Relaxed surfaces of Zr9Al5Ru12As2Cs2 (P-4m2)

Miller indices refer to the conventional cell with roughly a = 4.5 Å, c = 28.6 Å. A slab's termination, or an adsorbate's site, needn't be the most stable one. Unless it was free, the lattice is the bulk crystal's, which may come from another functional.

A (001) slab (5 Al, 2 As, 2 Cs, 12 Ru and 9 Zr atoms), relaxed in r2SCAN:
30
Lattice="4.4697 0 0 0 4.4697 0 0 0 42.4069" pbc="T T F"
Cs 0 2.235 8.116
As 2.235 0 10.024
Zr 0 0 11.781
Zr 2.235 2.235 11.859
Ru 0 2.235 13.33
Ru 2.235 0 13.39
Al 2.235 2.235 15.02
Zr 0 0 15.062
Ru 2.235 0 16.522
Ru 0 2.235 16.521
Al 0 0 18.113
Zr 2.235 2.235 18.116
Ru 2.235 0 19.644
Ru 0 2.235 19.646
Zr 0 0 21.203
Al 2.235 2.235 21.203
Ru 2.235 0 22.761
Ru 0 2.235 22.763
Al 0 0 24.293
Zr 2.235 2.235 24.291
Ru 2.235 0 25.886
Ru 0 2.235 25.885
Zr 0 0 27.345
Al 2.235 2.235 27.387
Ru 0 2.235 29.017
Ru 2.235 0 29.077
Zr 2.235 2.235 30.548
Zr 0 0 30.626
As 0 2.235 32.383
Cs 2.235 0 34.291
